Relaxed structures: I-42d ZnSnP2(100) on Pm-3m SrTiO3(100)

1 cell of ZnSnP2(100) on 4 of SrTiO3(100), with [010] along [011]; the film is strained by −2.0% and −2.2% in the plane and +2.1% along its normal. The learned potential PET-MAD placed the film on the substrate, for up to three pairs of terminations. DFT then relaxed up to 6 Å on each side of the interface, with the rest of the substrate held and the rest of the film rigid, and the same atoms of each slab alone.

The interface (60 O, 32 P, 16 Sn, 20 Sr, 20 Ti and 16 Zn atoms), relaxed in r2SCAN+rVV10:
164
Lattice="3.902 3.902 0 -7.804 7.804 0 0 0 56" pbc="T T F"
O 0.046 1.98 6.831
O -1.913 3.937 6.825
O 1.989 3.937 6.825
O -3.856 5.881 6.831
O 0.046 5.881 6.831
O -5.815 7.839 6.825
O -1.913 7.839 6.825
O -3.856 9.783 6.831
Ti 1.89 1.905 6.919
Ti -2.012 5.806 6.919
Ti 1.89 5.806 6.919
Ti -2.012 9.708 6.919
Sr -0.035 3.886 8.659
Sr 3.867 3.886 8.659
Sr -3.937 7.787 8.659
Sr -0.035 7.787 8.659
O -1.932 1.957 8.759
O -5.834 5.859 8.759
O -1.932 5.859 8.759
O -5.834 9.761 8.759
Ti 1.908 1.948 10.727
O 0.022 1.952 10.709
O -1.923 3.902 10.71
O 1.979 3.902 10.71
Ti -1.994 5.85 10.727
Ti 1.908 5.85 10.727
O -3.88 5.854 10.709
O 0.022 5.854 10.709
O -5.825 7.804 10.71
O -1.923 7.804 10.71
O -3.88 9.756 10.709
Ti -1.994 9.752 10.727
Sr 0 0 12.649
O -1.951 1.951 12.649
O 1.951 1.951 12.649
Sr -3.902 3.902 12.649
Sr 0 3.902 12.649
O -5.853 5.853 12.649
O -1.951 5.853 12.649
Sr -3.902 7.804 12.649
Ti -1.951 1.951 14.6
O 0 1.951 14.6
Ti 1.951 1.951 14.6
O -1.951 3.902 14.6
O 1.951 3.902 14.6
Ti -5.853 5.853 14.6
O -3.902 5.853 14.6
Ti -1.951 5.853 14.6
O 0 5.853 14.6
O -5.853 7.804 14.6
O -1.951 7.804 14.6
O -3.902 9.755 14.6
Sr 0 0 16.551
O -1.951 1.951 16.551
O 1.951 1.951 16.551
Sr -3.902 3.902 16.551
Sr 0 3.902 16.551
O -5.853 5.853 16.551
O -1.951 5.853 16.551
Sr -3.902 7.804 16.551
Ti -1.951 1.951 18.502
O 0 1.951 18.502
Ti 1.951 1.951 18.502
O -1.951 3.902 18.502
O 1.951 3.902 18.502
Ti -5.853 5.853 18.502
O -3.902 5.853 18.502
Ti -1.951 5.853 18.502
O 0 5.853 18.502
O -5.853 7.804 18.502
O -1.951 7.804 18.502
O -3.902 9.755 18.502
Sr -0.041 0.043 20.404
Sr -0.037 3.939 20.417
Sr -3.874 7.763 20.396
Sr 0.03 7.763 20.418
O 1.992 5.773 20.455
O -1.999 5.929 20.45
O -1.993 9.735 20.506
O -5.822 9.775 20.508
Ti 1.946 1.948 22.349
O -1.955 3.902 22.279
O -0.004 5.861 22.345
Ti -1.978 9.755 22.343
O 0.028 1.939 22.482
O -3.955 5.839 22.498
Ti -1.964 5.841 22.462
Ti 1.936 5.866 22.471
O -5.859 7.798 22.451
O 1.939 3.86 22.583
O -1.981 7.842 22.559
O -3.915 9.764 22.566
Sr -0.113 3.988 24.214
Sr -3.918 7.722 24.226
Sr 0.058 7.722 24.232
Sr -0.027 0.081 24.264
O -1.993 2.11 24.328
O -1.883 5.717 24.305
O -5.857 9.424 24.63
O -5.925 6.127 24.67
P 1.802 2.49 26.034
P -1.908 9.224 26.116
Sn -3.42 6.014 27.344
Sn -3.994 9.663 27.546
Zn 0.294 1.877 27.681
Zn -0.836 5.917 28.053
P -0.11 3.873 28.817
P -0.212 7.927 28.894
P -0.01 0.033 28.959
P -4.019 7.754 29.112
Sn -2.12 3.887 30.379
Sn 1.848 3.914 30.403
Zn -5.947 7.795 30.409
Zn -2.068 7.857 30.393
P -2.054 9.768 31.738
P 1.754 1.863 31.831
P -1.948 5.953 31.813
P 1.853 5.862 31.954
Zn -0.101 1.964 33.276
Sn -3.999 5.861 33.276
Zn -0.097 5.861 33.273
Sn -4.004 9.768 33.276
P -0.1 3.913 34.594
P -0.008 0.103 34.712
P -0.191 7.72 34.712
P -4 7.813 34.83
Zn -5.95 7.812 36.149
Sn -2.054 3.915 36.151
Sn 1.854 3.91 36.151
Zn -2.052 7.817 36.152
P -2.051 9.766 37.47
P 1.76 1.867 37.587
P -1.959 5.956 37.588
P 1.853 5.862 37.706
Zn -0.101 1.964 39.027
Sn -3.999 5.861 39.026
Zn -0.097 5.861 39.024
Sn -4.004 9.768 39.027
P -0.1 3.913 40.345
P -0.008 0.103 40.463
P -0.191 7.72 40.463
P -4 7.813 40.581
Sn -2.054 3.915 41.903
Sn 1.854 3.91 41.902
Zn -5.95 7.812 41.9
Zn -2.052 7.817 41.903
P -2.051 9.766 43.221
P 1.76 1.867 43.338
P -1.959 5.956 43.339
P 1.853 5.862 43.456
Zn -0.126 1.942 44.735
Sn -4.005 5.909 44.773
Zn -0.098 5.854 44.792
Sn -3.972 9.809 44.812
P -0.131 3.848 45.996
P -0.12 7.788 46.175
P 3.72 4.04 46.264
P -3.954 7.835 46.442
Zn -6.017 8.6 47.253
Zn -1.898 7.231 47.507
Sn 1.654 3.495 47.727
Sn -2.002 3.723 47.676
P -1.227 5.71 49.131
P 0.987 5.631 49.164

The strained slab of I-42d ZnSnP2(100) alone (32 P, 16 Sn and 16 Zn atoms), relaxed in r2SCAN+rVV10:
64
Lattice="3.902 3.902 0 -7.804 7.804 0 0 0 38.4" pbc="T T F"
P -5.79 6.689 7.637
P -5.874 8.916 7.665
Sn -3.676 6.034 9.088
Sn -3.886 9.698 9.132
Zn 0.434 1.797 9.307
Zn -0.988 5.908 9.522
P -0.199 3.848 10.316
P -0.33 7.868 10.518
P 3.746 3.914 10.612
P -3.999 7.829 10.81
Sn -2.179 3.826 11.943
Sn 1.712 3.902 12.008
Zn -6.022 7.803 11.978
Zn -2.091 7.826 12.096
P -2.122 9.784 13.349
P 1.653 1.847 13.441
P -2.021 5.882 13.421
P 1.769 5.844 13.562
Zn -0.185 1.947 14.884
Sn -4.082 5.843 14.883
Zn -0.18 5.843 14.88
Sn -4.088 9.751 14.883
P -0.183 3.896 16.202
P 3.811 3.987 16.32
P -0.274 7.702 16.319
P -4.084 7.795 16.437
Sn -2.137 3.898 17.759
Sn 1.771 3.892 17.758
Zn -6.033 7.794 17.756
Zn -2.136 7.8 17.759
P -2.135 9.749 19.077
P 1.677 1.849 19.194
P -2.042 5.939 19.195
P 1.769 5.844 19.313
Zn -0.185 1.947 20.635
Sn -4.082 5.843 20.634
Zn -0.18 5.843 20.631
Sn -4.088 9.751 20.634
P -0.183 3.896 21.953
P 3.811 3.987 22.071
P -0.274 7.702 22.07
P -4.084 7.795 22.188
Sn -2.137 3.898 23.51
Sn 1.771 3.892 23.509
Zn -6.033 7.794 23.507
Zn -2.136 7.8 23.51
P -2.135 9.749 24.828
P 1.677 1.849 24.945
P -2.042 5.939 24.946
P 1.769 5.844 25.064
Zn -0.209 1.924 26.343
Zn -0.181 5.836 26.399
Sn -4.089 5.891 26.38
Sn -4.056 9.792 26.419
P -0.214 3.831 27.603
P -0.203 7.77 27.783
P 3.637 4.022 27.872
P -4.037 7.817 28.049
Zn -6.1 8.582 28.86
Zn -1.981 7.213 29.114
Sn 1.571 3.477 29.334
Sn -2.085 3.705 29.283
P -1.31 5.692 30.738
P 0.904 5.613 30.771

The interface (60 O, 32 P, 16 Sn, 20 Sr, 20 Ti and 16 Zn atoms), relaxed in r2SCAN+rVV10:
164
Lattice="3.902 3.902 0 -7.804 7.804 0 0 0 57.6" pbc="T T F"
O 1.948 1.948 7.286
O -1.954 5.85 7.286
O 1.948 5.85 7.286
O -1.954 9.752 7.286
Sr -3.898 3.904 7.495
Sr 0.004 3.904 7.495
Sr -7.8 7.806 7.495
Sr -3.898 7.806 7.495
O -0.001 1.949 9.232
Ti -1.95 1.952 9.187
Ti 1.952 1.952 9.187
O -1.952 3.9 9.231
O 1.95 3.9 9.231
Ti -5.852 5.854 9.187
O -3.903 5.851 9.232
Ti -1.95 5.854 9.187
O -0.001 5.851 9.232
O -5.854 7.802 9.231
O -1.952 7.802 9.231
O -3.903 9.753 9.232
Sr 0.002 0.001 11.24
O 1.95 1.949 11.198
Sr -3.9 3.903 11.24
Sr 0.002 3.903 11.24
O -1.952 5.851 11.198
O 1.95 5.851 11.198
Sr -3.9 7.805 11.24
O -1.952 9.753 11.198
Ti -1.951 1.951 13.133
O 0 1.951 13.133
Ti 1.951 1.951 13.133
O -1.951 3.902 13.133
O 1.951 3.902 13.133
Ti -5.853 5.853 13.133
O -3.902 5.853 13.133
Ti -1.951 5.853 13.133
O 0 5.853 13.133
O -5.853 7.804 13.133
O -1.951 7.804 13.133
O -3.902 9.755 13.133
Sr 0 0 15.084
O -1.951 1.951 15.084
O 1.951 1.951 15.084
Sr -3.902 3.902 15.084
Sr 0 3.902 15.084
O -5.853 5.853 15.084
O -1.951 5.853 15.084
Sr -3.902 7.804 15.084
Ti -1.951 1.951 17.035
O 0 1.951 17.035
Ti 1.951 1.951 17.035
O -1.951 3.902 17.035
O 1.951 3.902 17.035
Ti -5.853 5.853 17.035
O -3.902 5.853 17.035
Ti -1.951 5.853 17.035
O 0 5.853 17.035
O -5.853 7.804 17.035
O -1.951 7.804 17.035
O -3.902 9.755 17.035
Sr 0 0 18.986
O -1.951 1.951 18.986
O 1.951 1.951 18.986
Sr -3.902 3.902 18.986
Sr 0 3.902 18.986
O -5.853 5.853 18.986
O -1.951 5.853 18.986
Sr -3.902 7.804 18.986
Ti -1.913 1.925 20.903
O -0.016 2.087 20.916
O -2.077 3.905 20.89
Ti -5.815 5.827 20.932
Ti -1.921 5.806 20.93
O -0.005 5.759 20.944
O -3.912 5.977 20.925
O -5.985 7.832 20.878
Ti -5.827 9.709 20.902
O -3.928 9.665 20.942
O 2.046 3.923 20.968
O -1.86 7.82 20.984
O 1.877 1.917 22.899
O -1.921 2.013 22.916
O -1.951 5.75 22.874
O -5.877 6.004 22.853
Sr 0.037 3.876 22.987
Sr -3.87 7.779 22.956
Sr 0.033 7.767 22.975
Sr -3.882 11.668 22.987
O -1.956 7.857 24.565
Ti -1.889 1.891 24.747
Ti -5.783 5.806 24.732
Ti -5.805 9.682 24.731
O 1.922 3.94 24.826
Ti -1.889 5.769 24.758
O -3.936 5.9 24.777
O -0.021 5.883 24.833
O -3.957 9.776 24.782
O -0.044 1.999 24.927
O -1.992 3.944 24.944
O -5.901 7.844 24.91
P -1.929 6.703 27.286
P -2.037 8.941 27.322
Sn 0.246 6.027 28.542
Sn -3.921 5.8 28.698
Zn -0.954 2.028 28.895
Zn -3.599 9.633 28.861
P 3.667 3.889 29.816
P -0.35 3.969 29.978
P -4.103 7.825 30.156
P -0.095 7.796 30.319
Sn 1.686 3.845 31.43
Sn -6.143 7.81 31.529
Zn -2.129 7.803 31.477
Zn -2.089 3.928 31.59
P -2.145 5.885 32.846
P 1.857 5.889 32.92
P -2.278 9.65 32.943
P 1.743 1.96 33.059
Zn -0.206 1.959 34.378
Sn -4.114 5.866 34.38
Sn -0.206 5.861 34.38
Zn -4.112 9.768 34.381
P 3.693 3.913 35.699
P -0.3 3.818 35.816
P -4.019 7.907 35.817
P -0.208 7.813 35.935
Zn -2.161 3.915 37.256
Sn 1.739 3.915 37.256
Sn -6.059 7.812 37.255
Zn -2.157 7.812 37.253
P -2.16 5.864 38.574
P 1.834 5.956 38.693
P -2.251 9.671 38.692
P 1.743 1.96 38.81
Zn -0.206 1.959 40.129
Sn -4.114 5.866 40.132
Sn -0.206 5.861 40.131
Zn -4.112 9.768 40.132
P 3.693 3.913 41.45
P -0.3 3.818 41.567
P -4.019 7.907 41.568
P -0.208 7.813 41.685
Zn -2.161 3.915 43.007
Sn 1.739 3.915 43.007
Sn -6.059 7.812 43.007
Zn -2.157 7.812 43.004
P -2.16 5.864 44.325
P 1.834 5.956 44.444
P -2.251 9.671 44.443
P 1.743 1.96 44.561
Zn -4.137 9.746 45.84
Zn -0.207 1.952 45.896
Sn -4.081 5.907 45.916
Sn -0.212 5.909 45.877
P 3.662 3.848 47.1
P -0.229 3.885 47.28
P -4.193 7.942 47.369
P -0.161 7.835 47.547
Zn -2.224 8.6 48.357
Zn -2.007 3.329 48.611
Sn 1.791 3.723 48.781
Sn -6.259 7.396 48.831
P -1.336 1.808 50.235
P 0.878 1.729 50.269
